Relaxed structures: Fm-3m Pt(100) on Pnnm PtO2(110)

5 cells of Pt(100) on 2 of PtO2(110), with [031] along [001]; the film is strained by +2.6% and +1.4% in the plane and −3.3% along its normal. The learned potential PET-MAD placed the film on the substrate, for up to three pairs of terminations. DFT then relaxed up to 6 Å on each side of the interface, with the rest of the substrate held and the rest of the film rigid, and the same atoms of each slab alone.

The interface (O56Pt58), relaxed in r2SCAN+rVV10:
114
Lattice="6.3087 0 0 0 6.3826 0 0 0 46.08" pbc="T T F"
O 3.151 3.169 6.713
O 6.306 3.169 6.713
O 1.576 5.237 7.634
O 4.73 5.237 7.634
Pt 3.151 0.066 7.909
Pt 6.306 0.066 7.909
O 1.574 1.287 7.918
O 4.728 1.287 7.918
Pt 1.574 3.268 7.911
Pt 4.728 3.268 7.911
O 3.152 3.429 9.166
O 6.306 3.429 9.166
O 0 6.037 9.905
O 3.154 6.037 9.905
O 1.577 1.908 10.8
O 4.731 1.908 10.8
Pt 3.154 3.126 11.12
Pt 6.308 3.126 11.12
Pt 1.577 6.321 11.122
Pt 4.731 6.321 11.122
O 1.576 4.341 11.429
O 4.73 4.341 11.429
O 0 0.242 12.333
O 3.154 0.242 12.333
O 0 2.8 13.103
O 3.154 2.8 13.103
O 1.577 5.104 13.995
O 4.731 5.104 13.995
Pt 1.577 3.125 14.314
Pt 4.731 3.125 14.314
Pt 0 6.316 14.314
Pt 3.154 6.316 14.314
O 1.577 1.146 14.633
O 4.731 1.146 14.633
O 0 3.45 15.525
O 3.154 3.45 15.525
O 0 6.008 16.294
O 3.154 6.008 16.294
O 1.577 1.929 17.186
O 4.731 1.929 17.186
Pt 0 3.142 17.505
Pt 3.154 3.142 17.505
Pt 1.577 6.333 17.505
Pt 4.731 6.333 17.505
O 1.577 4.354 17.824
O 4.731 4.354 17.824
O 0 0.276 18.716
O 3.154 0.276 18.716
O 0 2.833 19.485
O 3.154 2.833 19.485
O 1.577 5.137 20.377
O 4.731 5.137 20.377
Pt 1.577 3.158 20.696
Pt 4.731 3.158 20.696
Pt 0 6.349 20.696
Pt 3.154 6.349 20.696
O 1.577 1.179 21.015
O 4.731 1.179 21.015
O 0 3.483 21.907
O 3.154 3.483 21.907
O 0 6.041 22.676
O 3.154 6.041 22.676
O 1.579 1.939 23.573
O 4.731 1.939 23.57
Pt 3.158 3.149 23.874
Pt 0 3.154 23.874
Pt 1.578 6.345 23.891
Pt 4.729 6.345 23.886
O 1.579 4.362 24.184
O 4.732 4.365 24.19
O 3.161 0.227 25.1
O 6.295 0.275 25.098
O 3.155 2.769 25.831
O 6.297 2.853 25.845
O 1.544 5.088 26.723
O 4.655 5.06 26.791
Pt 1.567 3.124 27.021
Pt 4.717 3.091 27.06
Pt 6.25 6.223 27.157
Pt 3.073 6.27 27.203
O 1.498 1.126 27.455
O 4.707 1.096 27.607
O 3.149 3.095 28.256
O 0.064 3.377 28.36
Pt 6.175 5.193 29.582
Pt 2.413 6.223 29.765
Pt 4.783 1.077 29.905
Pt 0.904 2.263 29.982
Pt 3.628 3.884 30.003
Pt 0.349 0.407 31.789
Pt 2.836 1.772 31.769
Pt 5.388 3.062 31.819
Pt 1.574 4.325 31.765
Pt 4.143 5.601 31.86
Pt 4.732 1.123 33.711
Pt 0.949 2.378 33.678
Pt 3.482 3.668 33.697
Pt 6.032 4.946 33.711
Pt 2.221 6.23 33.702
Pt 0.335 0.482 35.584
Pt 2.858 1.759 35.584
Pt 5.382 3.035 35.584
Pt 1.596 4.312 35.584
Pt 4.12 5.588 35.584
Pt 4.752 1.12 37.481
Pt 0.967 2.397 37.481
Pt 3.49 3.673 37.481
Pt 6.014 4.949 37.481
Pt 2.229 6.226 37.481
Pt 0.335 0.483 39.33
Pt 2.859 1.759 39.33
Pt 5.382 3.036 39.33
Pt 1.597 4.312 39.33
Pt 4.12 5.589 39.33

The strained slab of Fm-3m Pt(100) alone (Pt30), relaxed in r2SCAN+rVV10:
30
Lattice="6.3087 0 0 0 6.3826 0 0 0 22.4" pbc="T T F"
Pt 4.751 1.116 6.531
Pt 0.966 2.392 6.53
Pt 3.489 3.669 6.53
Pt 6.012 4.946 6.531
Pt 2.228 6.223 6.531
Pt 0.335 0.478 8.376
Pt 2.859 1.755 8.376
Pt 5.382 3.031 8.376
Pt 1.596 4.308 8.376
Pt 4.12 5.584 8.376
Pt 4.751 1.116 10.258
Pt 0.965 2.393 10.258
Pt 3.489 3.669 10.258
Pt 6.012 4.946 10.258
Pt 2.227 6.222 10.258
Pt 0.335 0.478 12.148
Pt 2.858 1.755 12.148
Pt 5.382 3.031 12.148
Pt 1.596 4.308 12.148
Pt 4.12 5.584 12.148
Pt 4.752 1.116 14.045
Pt 0.967 2.393 14.045
Pt 3.49 3.669 14.045
Pt 6.014 4.945 14.045
Pt 2.229 6.222 14.045
Pt 0.335 0.479 15.894
Pt 2.859 1.755 15.894
Pt 5.382 3.032 15.894
Pt 1.597 4.309 15.894
Pt 4.12 5.585 15.894
